Relaxed structures: amorphous Zn69Ge14Al11W6 oxide

A learned potential made each cell by melting and quenching, and DFT then relaxed it at 0 K.

A cell of the glass, with its volume free (Al4Ge6O57W3Zn30), relaxed in r2SCAN+rVV10:
100
Lattice="10.8162 0 0 0 10.8162 0 0 0 10.8162" pbc="T T T"
Zn 2.502 4.979 0.013
Zn 6.665 0.641 0.076
O 5.444 2.087 0.134
O 3.32 3.325 0.115
O 3.745 6.668 0.356
O 0.009 7.69 0.368
O 5.541 9.936 0.363
O 6.507 7.305 0.534
Zn 9.816 9.531 0.539
O 8.388 1.469 0.652
Zn 3.708 10.513 0.684
W 9.469 2.828 0.942
Zn 8.132 6.323 0.892
O 8.427 4.278 1.315
O 2.648 8.994 1.335
Ge 4.289 2.571 1.441
Al 6.458 8.87 1.393
O 8.155 9.322 1.485
O 1.203 5.035 1.577
O 3.481 1.106 2.021
Ge 0.023 7.524 2.143
Zn 3.919 7.632 2.136
O 10.639 2.294 2.176
O 10.73 9.299 2.442
O 9.285 6.73 2.455
Zn 6.996 4.229 2.634
O 5.609 2.892 2.678
O 5.463 8.595 2.81
O 3.112 3.58 2.852
Zn 1.843 9.676 2.986
W 2.109 5.103 3.131
O 1.379 7.063 3.116
O 7.054 0.39 3.316
Zn 8.837 9.623 3.275
O 6.87 5.931 3.418
O 3.647 6.164 3.583
Zn 10.589 1.327 3.803
Zn 3.105 1.738 3.91
O 7.917 2.984 3.855
Al 8.357 6.648 4.01
W 6.576 1.821 4.213
O 1.599 0.447 4.29
Zn 5.036 9.72 4.272
O 1.138 4.686 4.514
O 3.089 9.226 4.498
O 9.391 0.037 4.616
O 4.813 0.989 4.585
Zn 5.459 5.595 4.664
O 8.353 8.253 4.721
Zn 3.189 7.443 5.226
O 10.496 2.443 5.334
O 9.192 5.815 5.263
O 5.51 3.76 5.407
Zn 10.083 4.248 5.452
O 2.945 2.595 5.726
Zn 7.912 10.011 5.697
Ge 2.047 10.31 5.819
O 7.081 1.413 5.939
O 4.943 6.85 5.988
O 6.053 9.672 6.007
O 0.904 9.016 6.072
Zn 10.072 0.693 6.299
Zn 1.233 2.559 6.518
Zn 9.173 7.413 6.503
Zn 5.084 0.456 6.58
Ge 4.281 3.327 6.577
O 2.395 6.877 6.916
O 3.47 10.27 6.894
Zn 6.054 8.086 7.046
O 1.108 0.638 7.079
O 0.315 4.06 7.334
O 9.005 9.768 7.322
O 7.515 6.922 7.506
Al 1.158 8.018 7.474
O 5.025 2.111 7.718
O 3.557 4.444 7.722
Zn 4.216 6.281 7.714
Zn 7.132 2.195 7.788
Zn 1.666 5.262 7.764
O 10.519 7.157 7.808
O 9.269 1.617 7.885
O 7.876 3.979 8.09
Zn 9.743 3.431 8.436
Ge 7.439 5.592 8.641
Ge 8.868 0.067 8.661
Zn 3.684 9.554 8.711
O 4.804 7.977 8.783
O 1.776 8.866 8.916
O 7.195 0.475 9.009
Zn 1.249 10.809 8.967
O 5.787 5.572 9.261
Zn 4.09 2.088 9.513
O 1.532 5.994 9.587
Zn 10.462 6.45 9.588
O 3.082 0.375 9.694
O 10.195 10.575 9.817
O 8.659 5.902 9.896
Al 5.214 6.956 10.219
O 10.36 3.196 10.273
Zn 2.052 7.814 10.579

A cell of the glass, with its volume free (Al6Ge6O57W2Zn30), relaxed in r2SCAN+rVV10:
101
Lattice="10.7429 0 0 0 10.7429 0 0 0 10.7429" pbc="T T T"
Ge 8.467 1.272 0.013
Zn 0.215 3.147 0.15
Al 6.651 6.406 0.232
O 7.127 2.321 0.38
O 4.173 8.533 0.378
Zn 3.502 3.303 0.903
W 3.525 6.863 0.884
O 1.796 2.261 1.009
Zn 9.577 7.013 1.046
O 8.026 5.859 1.115
Zn 7.447 9.37 1.052
O 5.223 6.289 1.289
Zn 10.575 10.004 1.359
O 9.206 0.723 1.507
O 2.742 5.114 1.465
Zn 4.219 10.192 1.635
O 10.15 3.805 1.788
O 9.032 8.704 1.867
O 5.061 3.263 1.967
O 2.392 7.656 2.016
O 6.18 10.402 2.013
Zn 6.157 1.697 2.084
Zn 0.973 4.952 2.062
Zn 8.17 4.29 2.159
O 10.722 6.54 2.608
Zn 9.486 2.129 2.774
Zn 1.879 1.762 2.863
O 0.524 9.767 3.149
O 7.626 2.535 3.24
O 3.14 0.077 3.254
Zn 2.233 8.892 3.535
Zn 4.47 3.925 3.613
O 4.531 8.454 3.64
Zn 9.509 8.946 3.717
Zn 6.093 9.879 3.826
O 0.223 1.972 3.923
O 8.646 5.021 3.933
Ge 10.041 6.013 4.12
O 5.553 1.14 4.157
O 3.12 2.572 4.166
O 3.868 5.637 4.421
O 6.483 6.602 4.599
Zn 0.32 0.216 4.709
Ge 3.81 1.008 4.762
O 0.506 4.959 4.833
W 4.794 7.12 4.831
Al 6.877 2.192 4.874
O 9.605 7.417 5.133
O 5.85 3.665 5.202
O 9.383 10.163 5.216
Zn 10.358 3.189 5.307
Zn 7.384 4.841 5.32
O 2.168 8.122 5.334
O 6.655 9.169 5.47
O 1.91 0.552 5.793
O 8.473 2.917 5.795
O 4.286 10.4 5.892
Zn 7.707 7.654 6.144
Zn 0.513 7.806 6.267
O 6.786 1.118 6.425
Zn 1.656 4.992 6.375
Zn 4.515 3.898 6.536
O 4.699 7.465 6.585
Zn 2.643 9.546 6.608
Al 5.901 10.317 6.602
O 3.817 2.123 6.656
O 0.975 3.157 6.757
Al 9.413 9.928 6.941
Ge 2.116 1.864 7.013
O 7.549 5.835 6.972
Al 8.078 1.996 7.252
O 3.318 5.109 7.361
O 0.242 9.34 7.471
O 9.261 0.785 7.642
O 0.748 6.334 7.577
O 8.282 8.795 7.684
Zn 3.418 7.029 7.978
O 7.289 3.198 8.299
O 5.803 9.796 8.285
O 2.821 8.831 8.417
Ge 7.662 4.936 8.453
O 1.793 1.21 8.582
Zn 10.709 0.697 8.932
Al 7.264 9.192 9.049
Ge 0.069 5.846 9.124
Zn 2.878 4.515 9.207
O 9.228 5.111 9.159
Zn 1.006 8.766 9.248
Zn 4.235 9.727 9.472
O 6.388 5.287 9.615
O 1.026 4.514 9.748
O 4.056 3.217 9.781
O 9.709 2.114 9.866
O 3.113 6.441 9.878
Zn 5.891 3.185 9.951
O 7.958 10.466 10.075
O 0.01 7.262 10.171
O 6.994 8.015 10.333
O 0.703 10.296 10.428
Zn 2.295 0.86 10.464
O 4.085 0.423 10.737

A cell of the glass, with its volume free (Al4Ge6O57W3Zn30), relaxed in r2SCAN+rVV10:
100
Lattice="10.64 0 0 0 10.64 0 0 0 10.64" pbc="T T T"
O 10.554 0.768 0.113
O 6.631 6.292 0.339
O 7.628 1.377 0.742
Zn 7.821 4.791 0.663
O 0.972 8.395 0.729
O 4.033 7.133 0.815
O 3.539 10.123 0.81
Zn 9.389 2.307 0.892
O 9.155 7.452 0.987
Ge 7.73 10.292 0.971
O 4.446 2.155 1.072
O 6.123 9.523 1.119
Zn 3.487 3.806 1.157
Zn 0.468 4.927 1.232
O 9.32 4.182 1.621
Ge 5.408 6.348 1.607
Zn 2.676 8.425 1.638
Zn 0.692 0.374 1.834
Al 3.817 0.836 1.997
O 5.119 4.678 2.039
O 1.939 4.156 2.188
O 8.699 9.911 2.346
W 10.138 7.975 2.37
O 0.606 6.561 2.637
O 2.264 1.137 2.684
O 10.155 1.828 2.748
O 6.038 7.276 2.927
O 0.501 9.435 3.033
O 5.016 0.41 3.211
Zn 5.434 9.177 3.262
Zn 1.283 2.576 3.425
Zn 6.233 3.761 3.352
O 3.453 8.602 3.414
Zn 8.693 0.843 3.612
Zn 9.31 3.641 3.593
O 7.606 5.273 3.618
Zn 1.744 5.366 3.731
O 9.019 7.611 3.705
O 7.687 2.519 4.001
O 0.492 4.058 4.475
W 7.273 6.816 4.564
O 6.795 8.656 4.659
Zn 4.65 1.405 4.753
O 3.09 6.155 4.775
O 5.134 3.383 4.903
Zn 0.464 9.793 4.915
Ge 3.084 7.912 4.987
O 9.115 10.556 5.404
O 5.876 6.227 5.548
O 0.802 0.955 5.569
Zn 6.799 2.612 5.84
Zn 4.332 4.92 5.76
O 1.585 8.494 5.777
Zn 7.271 9.985 5.917
O 8.479 6.571 5.962
O 3.389 1.535 6.115
O 6.061 0.804 6.226
O 9.605 2.807 6.274
O 4.146 8.443 6.293
Zn 0.821 3.913 6.389
Zn 8.828 4.681 6.52
Ge 9.723 1.108 6.644
Ge 1.942 1.015 6.971
O 7.24 3.879 7.212
O 2.922 4.679 7.172
Zn 5.693 7.688 7.194
O 10.472 5.234 7.407
O 7.376 8.666 7.475
Zn 4.637 0.846 7.596
Zn 9.057 7.498 7.593
Zn 2.599 8.71 7.606
O 1.626 2.653 7.729
O 0.243 0.508 7.923
O 8.359 1.006 7.887
O 2.854 10.576 8.076
O 5.134 6.202 8.262
O 4.546 2.725 8.546
Zn 8.082 2.743 8.646
Zn 7.222 10.256 8.551
W 3.136 3.768 8.74
Zn 6.541 5.052 8.651
O 10.432 8.245 8.733
O 8.437 6.022 9
Al 9.971 5.063 9.06
O 2.488 7.452 9.056
O 4.949 8.453 9.322
O 5.625 0.423 9.42
Zn 0.565 2.057 9.414
Zn 10.197 9.997 9.483
O 9.721 3.374 9.552
Al 4.08 6.836 9.581
Al 0.926 7.464 9.85
O 6.93 3.659 9.983
O 3.671 5.037 9.969
O 2.104 3.055 10.096
O 8.244 9.502 10.091
O 0.462 5.795 10.169
Zn 7.896 7.54 10.154
Ge 4.918 9.76 10.428
Zn 5.916 2.167 10.566

A cell of the glass, with its volume free (Al4Ge6O56W3Zn29), relaxed in r2SCAN+rVV10:
98
Lattice="10.6268 0 0 0 10.6268 0 0 0 10.6268" pbc="T T T"
O 7.271 0.174 0.176
O 2.28 5.817 0.197
W 6.891 4.453 0.26
Zn 5.351 7.291 0.33
O 1.738 8.702 0.279
O 8.354 5.796 0.604
Zn 9.176 10.372 0.603
O 9.468 8.51 0.698
O 4.484 0.165 0.946
Zn 9.554 2.636 1.057
O 5.633 5.402 1.078
Ge 2.273 7.293 1.164
Zn 1.796 4.113 1.327
O 7.809 3.461 1.494
Ge 6.138 10.486 1.485
O 3.923 7.733 1.603
O 1.767 0.972 1.89
O 0.031 3.958 2.076
O 6.157 8.745 2.068
O 9.45 0.985 2.309
Zn 9.102 5.277 2.329
Zn 10.428 8.187 2.346
Zn 3.57 0.646 2.649
O 1.327 6.95 2.594
O 3.026 4.686 2.764
O 6.388 0.756 2.911
Ge 0.448 0.717 3.004
O 8.954 7.201 3.179
Ge 4.736 8.233 3.241
Zn 7.656 8.572 3.437
O 4.158 2.322 3.458
O 0.457 9.649 3.469
O 3.613 9.56 3.629
W 4.448 4.03 3.743
Zn 8.041 1.101 3.762
O 6.253 4.26 3.794
O 4.495 6.536 3.866
Zn 2.431 6.221 4.136
Zn 0.179 3.812 4.151
O 9.039 4.638 4.216
O 0.559 1.882 4.342
O 6.002 8.44 4.581
O 8.366 9.961 4.651
Zn 9.037 6.482 4.958
Al 7.519 4.178 5.116
O 7.998 2.386 5.225
Zn 2.547 9.35 5.248
Zn 10.116 9.456 5.224
O 4.012 4.278 5.436
O 1.253 4.852 5.505
Zn 5.627 6.723 5.459
O 2.513 7.437 5.639
O 7.359 5.896 5.791
Zn 6.66 9.797 5.81
O 5.75 0.784 6.137
Zn 0.966 1.254 6.12
O 9.92 7.646 6.206
O 1.008 10.016 6.195
Zn 0.966 6.637 6.481
Ge 6.891 1.97 6.583
O 6.387 3.664 6.642
Zn 2.52 3.815 6.629
O 2.653 1.879 6.843
O 3.758 9.707 6.894
O 9.091 4.445 7.033
O 5.15 6.742 7.292
O 7.444 8.809 7.283
Zn 3.502 7.805 7.5
O 10.501 2.05 7.6
Al 9.069 8.295 7.65
Ge 3.431 0.563 7.748
Zn 5.229 4.841 7.707
Zn 7.755 5.866 7.704
O 7.776 1.55 8.077
W 9.933 3.611 8.325
O 3.41 4.532 8.345
O 1.757 7.093 8.29
Zn 6.041 8.202 8.444
O 10.003 9.493 8.487
Zn 9.432 0.636 8.581
O 4.653 1.377 8.709
O 0.741 4.605 8.701
O 9.034 6.929 8.75
Zn 1.116 8.899 9.02
O 2.29 0.024 9.102
O 6.707 5.122 9.125
Al 2.179 5.575 9.1
O 4.311 8.202 9.407
Zn 6.436 1.325 9.497
Zn 3.962 2.95 9.699
O 8.877 3.562 9.743
O 6.913 7.947 10.143
O 10.157 1.205 10.359
O 5.818 2.995 10.384
Al 8.503 7.348 10.41
Zn 3.517 9.622 10.397
Zn 1.487 1.241 10.515
O 2.314 2.956 10.547

A cell of the glass, with its volume free (Al6Ge6O57W2Zn30), relaxed in r2SCAN+rVV10:
101
Lattice="10.697 0 0 0 10.697 0 0 0 10.697" pbc="T T T"
O 3.565 8.075 0.109
O 0.558 6.485 0.193
O 1.848 9.794 0.157
Ge 5.249 7.679 0.313
O 6.41 8.973 0.458
O 9.668 9.387 0.603
O 9.875 4.001 0.662
Zn 8.198 8.181 0.692
Zn 0.49 8.301 0.674
Zn 1.154 0.745 1.135
Ge 3.276 3.469 1.061
Zn 6.752 5.069 1.391
O 2.72 5.076 1.496
O 5.262 6.376 1.484
O 4.92 3.344 1.634
Al 2.752 9.108 1.606
O 10.113 1.481 1.73
O 8.081 6.53 1.654
W 6.182 1.809 1.788
O 7.391 3.235 1.851
O 7.53 0.565 2.006
O 2.265 2.329 1.955
Zn 0.783 5.781 2.099
O 1.836 7.641 2.163
O 4.794 0.703 2.437
Zn 9.448 3.467 2.478
O 4.207 8.792 2.606
Zn 3.735 6.797 2.677
O 1.761 10.21 2.65
Ge 9.155 0.493 2.816
O 0.555 4.195 3.286
Al 8.59 6.512 3.307
Al 1.73 2.961 3.536
O 10.315 6.833 3.461
Zn 0.433 8.638 3.501
O 9.468 9.696 3.592
Al 4.923 10.018 3.58
O 8.645 4.821 3.83
O 6.121 2.211 3.858
O 8.907 1.774 4.058
O 6.484 9.803 4.291
Zn 4.307 1.916 4.383
O 3.217 3.537 4.404
Zn 7.183 3.805 4.406
O 7.606 7.415 4.424
O 3.275 6.53 4.513
Zn 2.013 10.65 4.527
O 1.279 1.697 4.603
Zn 10.521 5.28 4.778
O 5.623 4.863 4.926
O 3.992 0.044 4.995
Zn 7.25 1.215 5.106
Ge 3.913 5.036 5.11
O 1.13 9.108 5.332
Zn 10.273 2.015 5.434
W 7.381 8.76 5.643
Zn 2.107 7.55 5.917
O 7.34 2.883 6.245
O 10.218 3.801 6.214
O 1.116 5.944 6.153
O 7.755 10.541 6.296
O 6.043 8.208 6.617
O 8.987 8.3 6.564
Zn 10.446 9.678 6.589
Zn 5.91 4.105 6.799
O 3.892 5.099 6.903
Zn 4.123 10.071 6.949
O 10.31 0.872 6.997
Al 0.625 4.71 7.257
Zn 8.643 3.967 7.371
O 3.107 8.382 7.443
O 7.226 5.43 7.485
Zn 8.425 1.022 7.721
O 1.774 3.496 7.882
Zn 4.17 6.911 7.97
O 2.663 0.454 8.073
Zn 1.08 1.521 8.134
Zn 9.779 7.37 8.115
O 4.897 3.088 8.211
O 10.154 5.443 8.335
O 5.302 10.679 8.334
Ge 3.37 4.005 8.52
O 0.121 9.03 8.606
O 8.39 2.65 8.853
Zn 2.128 9.429 8.916
Zn 4.144 1.289 9.08
Ge 7.061 6.079 9.079
O 8.337 10.463 9.189
O 3.368 5.583 9.256
O 5.654 7.155 9.285
Zn 6.581 2.937 9.458
O 8.445 7.028 9.624
Zn 6.538 10.196 9.631
Al 9.944 10.17 9.725
O 0.16 1.017 9.847
O 3.169 2.905 10.072
O 6.736 4.739 10.155
Zn 9.732 5.481 10.264
Zn 9.646 2.417 10.395
O 5.945 1.499 10.658
Zn 2.458 6.378 10.692

A cell of the glass, with its volume free (Al4Ge6O57W3Zn30), relaxed in r2SCAN+rVV10:
100
Lattice="10.7526 0 0 0 10.7526 0 0 0 10.7526" pbc="T T T"
Zn 8.637 3.782 0.003
O 8.068 8.609 0.233
O 1.215 6.151 0.339
O 0.252 1.184 0.628
O 2.925 0.205 0.794
O 6.814 3.221 0.807
Zn 1.116 10.176 0.761
O 6.566 6.454 0.902
O 8.196 0.926 0.954
O 2.058 3.379 1.18
Zn 3.522 2.022 1.287
Zn 2.852 5.269 1.305
O 5.783 0.176 1.421
O 9.876 3.597 1.451
O 0.196 8.768 1.472
Ge 0.529 2.551 1.667
Al 0.568 7.093 1.685
Zn 4.234 9.872 1.688
W 6.788 1.624 1.825
O 4.242 7.96 2.033
Zn 9.023 8.418 1.955
O 9.732 6.604 2.2
Ge 5.469 6.694 2.243
O 4.551 5.218 2.436
O 4.792 2.238 2.725
O 1.987 6.669 2.689
Zn 9.46 4.863 2.857
O 0.938 1.818 3.213
O 3.21 9.952 3.407
O 7.41 1.816 3.464
O 6.62 7.225 3.458
Al 2.957 8.115 3.458
O 8.52 9.391 3.511
Zn 4.441 3.896 3.85
Zn 4.059 0.945 4.076
O 0.088 4.156 4.101
Zn 1.42 10.687 4.117
O 8.094 4.791 4.23
Zn 1.445 5.599 4.2
O 1.222 8.575 4.196
Al 1.353 2.847 4.669
O 2.671 4.104 4.654
Ge 7.492 6.345 4.716
O 3.756 7.319 4.777
O 10.367 10.711 4.998
O 2.405 1.357 5.173
W 9.175 9.405 5.166
Zn 6.669 1.932 5.318
O 8.799 7.426 5.298
O 5.355 0.571 5.407
O 5.529 3.606 5.462
Zn 9.442 3.792 5.49
Ge 1.318 8.125 5.888
O 6.393 6.274 6.044
O 1.229 6.383 6.032
Al 4.829 7.087 6.095
O 7.931 10.087 6.251
Zn 4.209 10.162 6.321
O 8.176 2.443 6.42
O 0.75 3.076 6.366
O 10.459 8.637 6.588
O 2.378 9.301 6.579
Zn 2.187 4.738 6.676
Ge 4.948 4.11 7.018
O 5.049 8.556 7.011
Zn 2.299 1.698 7.085
O 9.32 4.951 7.096
O 4.159 5.744 7.137
Zn 9.401 6.837 7.26
O 3.466 3.294 7.507
Zn 8.301 0.967 7.593
Zn 6.697 9.161 7.664
Zn 7.911 3.918 7.88
Zn 10.675 3.726 8.033
O 3.65 0.28 8.119
O 6.069 3.883 8.372
O 7.982 7.841 8.375
Zn 2.785 9.241 8.482
O 1.399 4.919 8.608
Zn 10.528 9.214 8.611
O 6.761 0.113 8.732
O 9.4 10.735 8.841
O 1.432 2.14 8.874
O 10.492 7.292 8.921
Zn 5.182 1.041 9.043
O 2.633 7.419 8.991
O 9.211 2.912 9.127
Zn 4.221 6.376 9.069
Ge 1.199 6.49 9.383
Zn 2.729 3.567 9.475
O 5.7 7.489 9.475
O 1.292 9.949 9.522
Zn 10.479 1.419 9.557
Zn 2.525 0.789 9.742
O 8.1 5.504 9.845
W 7.369 7.148 10.032
O 4.276 2.251 10.191
Zn 8.017 10.446 10.225
O 3.88 4.983 10.334
Zn 5.45 3.871 10.358
